Relaxed structures: Sr5Ag3

In Sr5Ag3, one Sr atom in 20 (4-fold site) was replaced by Ba or La. All runs used one cell of 32 atoms, in which the atoms and the lattice relaxed.

Sr5Ag3 (Fmmm), relaxed in HSE06 (our DFT code):
{"group": "Fmmm", "cell": {"a": 12.081, "b": 12.148, "c": 16.215}, "sites": [["Ag", "8f", 0.25, 0.25, 0.25], ["Ag", "8g", 0.1199, 0, 0.5], ["Ag", "8h", 0, 0.1198, 0], ["Sr", "8e", 0.25, 0.25, 0], ["Sr", "16m", 0, 0.1698, 0.3564], ["Sr", "16n", 0.1699, 0, 0.1433]]}

Sr5Ag3 (Fmmm), relaxed in optB88-vdW (CP2K):
{"group": "Fmmm", "cell": {"a": 11.925, "b": 11.962, "c": 15.922}, "sites": [["Ag", "8f", 0.25, 0.25, 0.25], ["Ag", "8g", 0.1232, 0, 0.5], ["Ag", "8h", 0, 0.1231, 0], ["Sr", "8e", 0.25, 0.25, 0], ["Sr", "16m", 0, 0.169, 0.3559], ["Sr", "16n", 0.1691, 0, 0.144]]}

Ba substituting for Sr (4-fold site) in Sr5Ag3 (Fmmm), 1 in 20, relaxed in r2SCAN (our DFT code):
{"group": "C2/m", "cell": {"a": 11.934, "b": 16.129, "c": 11.981, "beta": 90.03}, "sites": [["Ag", "4g", 0, 0.2506, 0], ["Ag", "4h", 0, 0.2505, 0.5], ["Ag", "4i", 0.1295, 0.5, 0.2503], ["Ag", "4i", 0.1335, 0, 0.7457], ["Ag", "4i", 0.246, 0.5, 0.8672], ["Ag", "4i", 0.2499, 0, 0.3697], ["Ba", "2a", 0, 0, 0], ["Sr", "2b", 0, 0.5, 0], ["Sr", "2c", 0, 0, 0.5], ["Sr", "2d", 0, 0.5, 0.5], ["Sr", "8j", 0.0794, 0.356, 0.7502], ["Sr", "8j", 0.0795, 0.1437, 0.2523], ["Sr", "8j", 0.2469, 0.3557, 0.0801], ["Sr", "8j", 0.2497, 0.3563, 0.4214]]}

Ba substituting for Sr (4-fold site) in Sr5Ag3 (Fmmm), 1 in 20, relaxed in PBEsol (our DFT code):
{"group": "C2/m", "cell": {"a": 11.752, "b": 15.796, "c": 11.783, "beta": 90.03}, "sites": [["Ag", "4g", 0, 0.2505, 0], ["Ag", "4h", 0, 0.2503, 0.5], ["Ag", "4i", 0.1289, 0.5, 0.2503], ["Ag", "4i", 0.1322, 0, 0.7461], ["Ag", "4i", 0.2463, 0.5, 0.8682], ["Ag", "4i", 0.2499, 0, 0.3704], ["Ba", "2a", 0, 0, 0], ["Sr", "2b", 0, 0.5, 0], ["Sr", "2c", 0, 0, 0.5], ["Sr", "2d", 0, 0.5, 0.5], ["Sr", "8j", 0.0792, 0.3562, 0.7502], ["Sr", "8j", 0.0796, 0.1435, 0.2517], ["Sr", "8j", 0.2476, 0.3561, 0.08], ["Sr", "8j", 0.2498, 0.3566, 0.4213]]}

Ba substituting for Sr (4-fold site) in Sr5Ag3 (Fmmm), 1 in 20, relaxed in HSE06 (our DFT code):
{"group": "C2/m", "cell": {"a": 12.1, "b": 16.275, "c": 12.16, "beta": 90.01}, "sites": [["Ag", "4g", 0, 0.25, 0], ["Ag", "4h", 0, 0.2506, 0.5], ["Ag", "4i", 0.1288, 0.5, 0.2503], ["Ag", "4i", 0.1328, 0, 0.7461], ["Ag", "4i", 0.2464, 0.5, 0.8679], ["Ag", "4i", 0.2499, 0, 0.3703], ["Ba", "2a", 0, 0, 0], ["Sr", "2b", 0, 0.5, 0], ["Sr", "2c", 0, 0, 0.5], ["Sr", "2d", 0, 0.5, 0.5], ["Sr", "8j", 0.0802, 0.3562, 0.7502], ["Sr", "8j", 0.0805, 0.1439, 0.2524], ["Sr", "8j", 0.247, 0.3556, 0.0812], ["Sr", "8j", 0.2498, 0.3563, 0.4204]]}

Ba substituting for Sr (4-fold site) in Sr5Ag3 (Fmmm), 1 in 20, relaxed in optB88-vdW (CP2K):
{"group": "C2/m", "cell": {"a": 11.965, "b": 15.933, "c": 12.002, "beta": 90.03}, "sites": [["Ag", "4g", 0, 0.2505, 0], ["Ag", "4h", 0, 0.2501, 0.5], ["Ag", "4i", 0.1256, 0.5, 0.2506], ["Ag", "4i", 0.1298, 0, 0.7455], ["Ag", "4i", 0.2454, 0.5, 0.8709], ["Ag", "4i", 0.2498, 0.5, 0.6265], ["Ba", "2a", 0, 0, 0], ["Sr", "2b", 0, 0.5, 0], ["Sr", "2c", 0, 0, 0.5], ["Sr", "2d", 0, 0.5, 0.5], ["Sr", "8j", 0.0809, 0.3554, 0.7501], ["Sr", "8j", 0.0814, 0.144, 0.2521], ["Sr", "8j", 0.2471, 0.3554, 0.0819], ["Sr", "8j", 0.2497, 0.3559, 0.4195]]}

La substituting for Sr (4-fold site) in Sr5Ag3 (Fmmm), 1 in 20, relaxed in r2SCAN (our DFT code):
{"group": "C2/m", "cell": {"a": 11.87, "b": 16.116, "c": 11.905, "beta": 90.02}, "sites": [["Ag", "4g", 0, 0.2436, 0], ["Ag", "4h", 0, 0.2517, 0.5], ["Ag", "4i", 0.1287, 0, 0.2443], ["Ag", "4i", 0.1314, 0.5, 0.7504], ["Ag", "4i", 0.2446, 0, 0.8713], ["Ag", "4i", 0.2497, 0, 0.6316], ["La", "2a", 0, 0, 0], ["Sr", "2b", 0, 0.5, 0], ["Sr", "2c", 0, 0, 0.5], ["Sr", "2d", 0, 0.5, 0.5], ["Sr", "8j", 0.0784, 0.1435, 0.7513], ["Sr", "8j", 0.0795, 0.3565, 0.2496], ["Sr", "8j", 0.2489, 0.1437, 0.0786], ["Sr", "8j", 0.2496, 0.1437, 0.4209]]}

La substituting for Sr (4-fold site) in Sr5Ag3 (Fmmm), 1 in 20, relaxed in PBEsol (our DFT code):
{"group": "C2/m", "cell": {"a": 11.685, "b": 15.802, "c": 11.709, "beta": 90.03}, "sites": [["Ag", "4g", 0, 0.2436, 0], ["Ag", "4h", 0, 0.2515, 0.5], ["Ag", "4i", 0.1278, 0, 0.2444], ["Ag", "4i", 0.1303, 0.5, 0.7503], ["Ag", "4i", 0.2448, 0, 0.8721], ["Ag", "4i", 0.2499, 0, 0.6305], ["La", "2a", 0, 0, 0], ["Sr", "2b", 0, 0.5, 0], ["Sr", "2c", 0, 0, 0.5], ["Sr", "2d", 0, 0.5, 0.5], ["Sr", "8j", 0.0786, 0.1435, 0.7514], ["Sr", "8j", 0.0795, 0.3564, 0.2497], ["Sr", "8j", 0.2487, 0.1436, 0.0787], ["Sr", "8j", 0.2497, 0.1436, 0.4207]]}

La substituting for Sr (4-fold site) in Sr5Ag3 (Fmmm), 1 in 20, relaxed in HSE06 (our DFT code):
{"group": "C2/m", "cell": {"a": 12.038, "b": 16.251, "c": 12.076, "beta": 90.01}, "sites": [["Ag", "4g", 0, 0.2414, 0], ["Ag", "4h", 0, 0.2515, 0.5], ["Ag", "4i", 0.1281, 0, 0.2436], ["Ag", "4i", 0.1304, 0.5, 0.7505], ["Ag", "4i", 0.2443, 0, 0.8716], ["Ag", "4i", 0.2498, 0, 0.6307], ["La", "2a", 0, 0, 0], ["Sr", "2b", 0, 0.5, 0], ["Sr", "2c", 0, 0, 0.5], ["Sr", "2d", 0, 0.5, 0.5], ["Sr", "8j", 0.0791, 0.1432, 0.7516], ["Sr", "8j", 0.0804, 0.3563, 0.2498], ["Sr", "8j", 0.2486, 0.1434, 0.0793], ["Sr", "8j", 0.2498, 0.1438, 0.4197]]}
